Relaxed structures: P42/nmc HfO2(001) on Fm-3m CaS(100)

5 cells of HfO2(001) on 4 of CaS(100), with [2-10] along [011]; the film is strained by +0.9% and +0.9% in the plane and −0.2% along its normal. The learned potential PET-MAD placed the film on the substrate, for up to three pairs of terminations. DFT then relaxed up to 6 Å on each side of the interface, with the rest of the substrate held and the rest of the film rigid, and the same atoms of each slab alone.

The strained slab of P42/nmc HfO2(001) alone (35 Hf and 70 O atoms), relaxed in r2SCAN+rVV10:
105
Lattice="8.0386 0 0 0 8.0386 0 0 0 30.72" pbc="T T F"
O 2.003 0.026 6.618
O 5.219 1.634 6.618
O 0.396 3.242 6.619
O 3.612 4.849 6.619
O 6.827 6.457 6.619
Hf 3.571 0.81 7.521
Hf 6.787 2.417 7.522
Hf 1.964 4.025 7.523
Hf 5.18 5.633 7.522
Hf 0.356 7.241 7.523
O 7.784 0.906 8.412
O 2.961 2.514 8.412
O 6.176 4.122 8.412
O 1.354 5.73 8.412
O 4.568 7.337 8.412
O 2.371 0.208 9.289
O 5.588 1.817 9.29
O 0.765 3.425 9.29
O 3.98 5.032 9.29
O 7.195 6.64 9.29
Hf 6.63 0.331 10.229
Hf 1.807 1.938 10.229
Hf 5.022 3.546 10.229
Hf 0.199 5.154 10.229
Hf 3.414 6.761 10.228
O 0.187 1.105 11.199
O 3.402 2.712 11.199
O 6.618 4.319 11.199
O 1.795 5.928 11.2
O 5.009 7.535 11.199
O 2.611 0.311 11.82
O 5.827 1.918 11.82
O 1.004 3.526 11.82
O 4.219 5.133 11.82
O 7.434 6.742 11.82
Hf 4.199 1.153 12.816
Hf 7.414 2.761 12.816
Hf 2.591 4.368 12.816
Hf 5.807 5.976 12.816
Hf 0.984 7.584 12.816
O 0.182 1.154 13.844
O 3.398 2.761 13.844
O 6.613 4.369 13.844
O 1.79 5.977 13.844
O 5.005 7.585 13.844
O 2.594 0.348 14.36
O 5.809 1.956 14.36
O 0.986 3.563 14.36
O 4.202 5.171 14.36
O 7.417 6.779 14.36
Hf 6.612 0.348 15.387
Hf 1.789 1.956 15.387
Hf 5.004 3.563 15.387
Hf 0.181 5.171 15.387
Hf 3.396 6.779 15.387
O 0.182 1.151 16.415
O 3.397 2.759 16.415
O 6.613 4.367 16.415
O 1.79 5.974 16.415
O 5.005 7.582 16.415
O 2.593 0.346 16.931
O 5.809 1.954 16.931
O 0.986 3.561 16.931
O 4.201 5.169 16.931
O 7.417 6.777 16.931
Hf 4.199 1.153 17.958
Hf 7.414 2.761 17.958
Hf 2.591 4.368 17.958
Hf 5.807 5.976 17.958
Hf 0.984 7.584 17.958
O 0.189 1.157 18.959
O 3.405 2.765 18.959
O 6.62 4.372 18.959
O 1.797 5.98 18.959
O 5.012 7.588 18.959
O 2.595 0.349 19.574
O 5.81 1.956 19.574
O 0.987 3.564 19.574
O 4.203 5.172 19.574
O 7.418 6.779 19.574
Hf 6.591 0.339 20.56
Hf 1.768 1.946 20.56
Hf 4.984 3.554 20.56
Hf 0.161 5.162 20.56
Hf 3.376 6.77 20.56
O 0.17 1.133 21.52
O 3.385 2.74 21.52
O 6.601 4.348 21.52
O 1.777 5.956 21.52
O 4.993 7.563 21.52
O 2.581 0.326 22.272
O 5.796 1.934 22.272
O 0.973 3.542 22.272
O 4.189 5.149 22.272
O 7.404 6.757 22.272
Hf 4.186 1.133 23.189
Hf 7.401 2.741 23.189
Hf 2.578 4.348 23.189
Hf 5.794 5.956 23.189
Hf 0.971 7.564 23.189
O 0.167 1.132 24.118
O 3.382 2.74 24.118
O 6.598 4.348 24.118
O 1.774 5.955 24.118
O 4.99 7.563 24.118
